Relaxed structures from a DFT study of the etch step *In + *PH + HF(g) + HF(g) → *In-F + *PH-H + HF(g) (HF splitting its H-F bond over In and PH, with a second HF as the proton's relay) on InP(100)-(2×2), ending in P dimers with one H each

They can include metastable forms and reference structures, such as a clean host or a free molecule. Learned potentials proposed many of the starting structures, and made any amorphous part.

A slab (H8In32P40), relaxed in r2SCAN+rVV10 with the first 36 atoms held:
80
Lattice="11.7716 0 0 0 11.7716 0 0 0 27.5" pbc="T T F"
H 9.888 3.954 6
H 4.827 4.875 6
H 4.002 9.84 6
H 10.712 10.761 6
P 0.841 0.858 6.992
P 7.988 2.084 6.992
P 6.727 6.744 6.992
P 2.102 7.97 6.992
P 9.548 3.659 7.342
P 5.167 5.169 7.342
P 3.662 9.545 7.342
P 11.052 11.055 7.342
In 8.865 0.208 8.516
In 11.735 2.735 8.516
In 6.096 2.969 8.502
In 8.619 5.86 8.502
In 2.979 6.093 8.516
In 5.849 8.621 8.516
In 0.21 8.854 8.502
In 2.733 11.746 8.502
P 4.414 1.471 9.81
P 10.3 7.357 9.81
P 1.471 4.414 9.851
P 7.357 10.3 9.851
P 7.357 4.414 10.139
P 1.471 10.3 10.139
P 10.3 1.471 10.177
P 4.414 7.357 10.177
In 0 0 11.48
In 5.886 0 11.48
In 2.943 2.943 11.48
In 8.829 2.943 11.48
In 0 5.886 11.48
In 5.886 5.886 11.48
In 2.943 8.829 11.48
In 8.829 8.829 11.48
P 4.469 4.343 12.946
P 10.245 4.487 12.946
P 10.354 10.23 12.946
P 4.358 10.373 12.945
P 1.542 1.417 12.957
P 7.284 1.528 12.957
P 7.428 7.302 12.957
P 1.399 7.413 12.958
In 0.007 2.965 14.245
In 2.935 5.866 14.243
In 5.891 8.849 14.241
In 8.817 11.751 14.244
In 2.968 0.007 14.593
In 5.857 2.937 14.595
In 8.856 5.893 14.595
In 11.744 8.825 14.595
P 10.299 1.471 15.609
P 4.415 7.356 15.61
P 1.471 4.416 15.658
P 7.355 10.298 15.657
P 7.357 4.414 16.137
P 1.471 10.301 16.137
P 4.414 1.471 16.185
P 10.301 7.358 16.188
In 11.7 0.253 17.336
In 8.899 2.689 17.337
In 5.816 6.139 17.339
In 3.011 8.575 17.335
In 2.687 3.009 17.374
In 0.254 5.819 17.379
In 8.573 8.895 17.377
In 6.141 11.705 17.376
P 11.048 3.654 18.527
P 3.665 5.172 18.525
P 5.158 9.543 18.525
P 9.552 11.057 18.525
P 7.996 0.853 18.888
P 0.833 2.089 18.886
P 2.111 6.741 18.888
P 6.715 7.978 18.887
H 10.702 3.967 19.863
H 4.011 4.856 19.861
H 4.809 9.852 19.862
H 9.897 10.742 19.861

A slab (F2H10In32P40), relaxed in r2SCAN+rVV10 with the first 36 atoms held:
84
Lattice="11.7716 0 0 0 11.7716 0 0 0 27.5" pbc="T T F"
H 9.888 3.954 6
H 4.827 4.875 6
H 4.002 9.84 6
H 10.712 10.761 6
P 0.841 0.858 6.992
P 7.988 2.084 6.992
P 6.727 6.744 6.992
P 2.102 7.97 6.992
P 9.548 3.659 7.342
P 5.167 5.169 7.342
P 3.662 9.545 7.342
P 11.052 11.055 7.342
In 8.865 0.208 8.516
In 11.735 2.735 8.516
In 6.096 2.969 8.502
In 8.619 5.86 8.502
In 2.979 6.093 8.516
In 5.849 8.621 8.516
In 0.21 8.854 8.502
In 2.733 11.746 8.502
P 4.414 1.471 9.81
P 10.3 7.357 9.81
P 1.471 4.414 9.851
P 7.357 10.3 9.851
P 7.357 4.414 10.139
P 1.471 10.3 10.139
P 10.3 1.471 10.177
P 4.414 7.357 10.177
In 0 0 11.48
In 5.886 0 11.48
In 2.943 2.943 11.48
In 8.829 2.943 11.48
In 0 5.886 11.48
In 5.886 5.886 11.48
In 2.943 8.829 11.48
In 8.829 8.829 11.48
P 4.466 4.344 12.944
P 10.251 4.482 12.943
P 10.353 10.232 12.949
P 4.36 10.37 12.949
P 1.541 1.417 12.961
P 7.287 1.522 12.953
P 7.428 7.306 12.956
P 1.4 7.412 12.956
In 2.933 5.867 14.246
In 0.003 2.958 14.256
In 5.889 8.843 14.25
In 8.826 11.759 14.252
In 2.972 0.007 14.597
In 5.858 2.932 14.581
In 8.856 5.888 14.579
In 11.75 8.826 14.59
P 10.277 1.493 15.632
P 4.423 7.342 15.619
P 1.473 4.413 15.663
P 7.35 10.307 15.659
P 7.365 4.403 16.101
P 1.47 10.302 16.139
P 4.416 1.475 16.188
P 10.308 7.348 16.176
In 11.705 0.271 17.332
In 5.815 6.063 17.336
In 3.004 8.559 17.328
In 8.632 8.933 17.348
In 8.873 2.716 17.385
In 2.69 3.012 17.387
In 0.256 5.812 17.386
In 6.152 11.724 17.385
P 11.043 3.662 18.543
P 3.665 5.171 18.544
P 5.142 9.558 18.523
P 9.565 11.073 18.534
P 6.713 8 18.773
P 7.998 0.851 18.915
P 0.831 2.095 18.896
P 2.11 6.739 18.896
F 7.079 4.454 19.462
H 10.708 3.981 19.88
H 4.024 4.864 19.877
H 4.835 9.83 19.877
H 9.906 10.732 19.864
H 7.046 5.061 20.2
H 6.829 6.997 20.521
F 6.923 6.263 21.172

A slab (FH9In32P40), relaxed in r2SCAN+rVV10 with the first 36 atoms held:
82
Lattice="11.7716 0 0 0 11.7716 0 0 0 27.5" pbc="T T F"
H 9.888 3.954 6
H 4.827 4.875 6
H 4.002 9.84 6
H 10.712 10.761 6
P 0.841 0.858 6.992
P 7.988 2.084 6.992
P 6.727 6.744 6.992
P 2.102 7.97 6.992
P 9.548 3.659 7.342
P 5.167 5.169 7.342
P 3.662 9.545 7.342
P 11.052 11.055 7.342
In 8.865 0.208 8.516
In 11.735 2.735 8.516
In 6.096 2.969 8.502
In 8.619 5.86 8.502
In 2.979 6.093 8.516
In 5.849 8.621 8.516
In 0.21 8.854 8.502
In 2.733 11.746 8.502
P 4.414 1.471 9.81
P 10.3 7.357 9.81
P 1.471 4.414 9.851
P 7.357 10.3 9.851
P 7.357 4.414 10.139
P 1.471 10.3 10.139
P 10.3 1.471 10.177
P 4.414 7.357 10.177
In 0 0 11.48
In 5.886 0 11.48
In 2.943 2.943 11.48
In 8.829 2.943 11.48
In 0 5.886 11.48
In 5.886 5.886 11.48
In 2.943 8.829 11.48
In 8.829 8.829 11.48
P 10.301 4.45 12.94
P 7.389 7.323 12.95
P 10.345 10.239 12.939
P 1.542 1.431 12.971
P 7.285 1.522 12.955
P 4.473 4.335 12.957
P 1.392 7.421 12.953
P 4.351 10.372 12.956
In 2.922 5.863 14.224
In 0.07 2.989 14.328
In 5.839 8.831 14.288
In 8.813 11.749 14.251
In 8.869 5.887 14.48
In 2.977 0.03 14.606
In 5.85 2.901 14.611
In 11.743 8.85 14.582
P 10.335 1.444 15.613
P 4.355 7.313 15.677
P 7.326 10.301 15.662
P 1.496 4.508 15.762
P 7.481 4.357 16.021
P 10.201 7.393 16.08
P 1.481 10.305 16.12
P 4.39 1.485 16.223
In 5.951 6.041 17.163
In 11.742 0.253 17.349
In 8.94 2.655 17.338
In 0.085 5.914 17.34
In 2.938 8.557 17.39
In 8.53 8.882 17.369
In 6.112 11.695 17.381
In 2.808 3.205 17.496
F 4.676 4.409 17.758
P 11.08 3.661 18.536
P 5.134 9.471 18.53
P 9.558 11.031 18.519
P 6.661 7.866 18.846
P 8.002 0.825 18.884
P 0.879 2.117 18.884
P 1.427 7.286 19.013
P 2.551 5.436 19.463
H 10.712 3.977 19.867
H 4.818 9.755 19.881
H 9.887 10.699 19.855
H 3.774 5.909 20.003
H 1.949 5.108 20.705

A slab (FH9In32P40), relaxed in r2SCAN+rVV10 with the first 36 atoms held:
82
Lattice="11.7716 0 0 0 11.7716 0 0 0 27.5" pbc="T T F"
H 9.888 3.954 6
H 4.827 4.875 6
H 4.002 9.84 6
H 10.712 10.761 6
P 0.841 0.858 6.992
P 7.988 2.084 6.992
P 6.727 6.744 6.992
P 2.102 7.97 6.992
P 9.548 3.659 7.342
P 5.166 5.169 7.342
P 3.662 9.545 7.342
P 11.052 11.055 7.342
In 8.865 0.208 8.516
In 11.735 2.735 8.516
In 6.096 2.969 8.502
In 8.619 5.86 8.502
In 2.979 6.094 8.516
In 5.849 8.621 8.516
In 0.21 8.854 8.502
In 2.733 11.746 8.502
P 4.414 1.472 9.81
P 10.3 7.357 9.81
P 1.472 4.414 9.851
P 7.357 10.3 9.851
P 7.357 4.414 10.14
P 1.472 10.3 10.14
P 10.3 1.472 10.177
P 4.414 7.357 10.177
In 0 0 11.48
In 5.886 0 11.48
In 2.943 2.943 11.48
In 8.829 2.943 11.48
In 0 5.886 11.48
In 5.886 5.886 11.48
In 2.943 8.829 11.48
In 8.829 8.829 11.48
P 10.276 4.468 12.948
P 10.348 10.236 12.941
P 4.369 10.352 12.947
P 1.529 1.45 12.966
P 7.301 1.511 12.95
P 4.472 4.34 12.96
P 7.391 7.317 12.962
P 1.39 7.422 12.952
In 2.924 5.873 14.23
In 0.049 3.012 14.324
In 5.843 8.817 14.311
In 8.825 11.745 14.265
In 2.969 0.011 14.547
In 8.854 5.89 14.531
In 5.879 2.908 14.582
In 11.732 8.838 14.59
P 10.328 1.467 15.624
P 4.316 7.341 15.704
P 7.353 10.277 15.671
P 1.493 4.517 15.76
P 4.454 1.413 16.148
P 7.43 4.361 16.078
P 10.246 7.357 16.116
P 1.473 10.344 16.08
In 5.837 6.014 17.219
In 11.756 0.274 17.348
In 2.817 3.027 17.302
In 8.95 2.671 17.366
In 0.179 5.925 17.44
In 2.914 8.64 17.41
In 8.557 8.847 17.376
In 6.156 11.663 17.404
F 4.381 4.488 17.818
P 9.587 11.022 18.523
P 11.116 3.673 18.553
P 5.146 9.473 18.554
P 8.032 0.817 18.902
P 0.948 2.15 18.867
P 6.659 7.854 18.85
P 1.333 7.513 19.029
H 3.915 6.533 19.759
H 10.778 3.948 19.9
H 4.844 9.764 19.906
H 9.929 10.699 19.858
P 2.626 5.987 20.014
H 2.564 6.555 21.317

A slab (FH9In32P40), relaxed in r2SCAN+rVV10 with the first 36 atoms held:
82
Lattice="11.7716 0 0 0 11.7716 0 0 0 27.5" pbc="T T F"
H 9.888 3.954 6
H 4.827 4.875 6
H 4.002 9.84 6
H 10.712 10.761 6
P 0.841 0.858 6.992
P 7.988 2.084 6.992
P 6.727 6.744 6.992
P 2.102 7.97 6.992
P 9.548 3.659 7.342
P 5.167 5.169 7.342
P 3.662 9.545 7.342
P 11.052 11.055 7.342
In 8.865 0.208 8.516
In 11.735 2.735 8.516
In 6.096 2.969 8.502
In 8.619 5.86 8.502
In 2.979 6.093 8.516
In 5.849 8.621 8.516
In 0.21 8.854 8.502
In 2.733 11.746 8.502
P 4.414 1.471 9.81
P 10.3 7.357 9.81
P 1.471 4.414 9.851
P 7.357 10.3 9.851
P 7.357 4.414 10.139
P 1.471 10.3 10.139
P 10.3 1.471 10.177
P 4.414 7.357 10.177
In 0 0 11.48
In 5.886 0 11.48
In 2.943 2.943 11.48
In 8.829 2.943 11.48
In 0 5.886 11.48
In 5.886 5.886 11.48
In 2.943 8.829 11.48
In 8.829 8.829 11.48
P 10.299 4.45 12.94
P 10.348 10.236 12.938
P 1.543 1.432 12.972
P 7.287 1.52 12.954
P 4.474 4.334 12.956
P 7.389 7.323 12.95
P 1.392 7.42 12.952
P 4.353 10.37 12.956
In 2.922 5.862 14.223
In 8.818 11.748 14.25
In 0.069 2.99 14.327
In 5.842 8.832 14.291
In 8.867 5.885 14.481
In 2.978 0.027 14.604
In 5.853 2.899 14.609
In 11.743 8.847 14.583
P 10.337 1.445 15.611
P 4.354 7.314 15.674
P 7.328 10.303 15.66
P 1.495 4.509 15.761
P 7.479 4.356 16.022
P 10.199 7.392 16.078
P 1.482 10.303 16.119
P 4.393 1.483 16.219
In 5.946 6.04 17.163
In 11.746 0.253 17.347
In 8.942 2.655 17.337
In 0.091 5.923 17.34
In 2.94 8.556 17.393
In 8.529 8.881 17.369
In 6.116 11.697 17.381
In 2.809 3.198 17.488
F 4.663 4.413 17.758
P 11.082 3.663 18.533
P 5.139 9.47 18.527
P 9.56 11.031 18.518
P 6.662 7.862 18.846
P 8.005 0.826 18.882
P 0.882 2.118 18.88
P 1.421 7.297 19.016
P 2.534 5.442 19.476
H 10.713 3.968 19.866
H 4.825 9.756 19.878
H 9.89 10.705 19.855
H 3.742 5.912 20.051
H 1.902 5.115 20.702
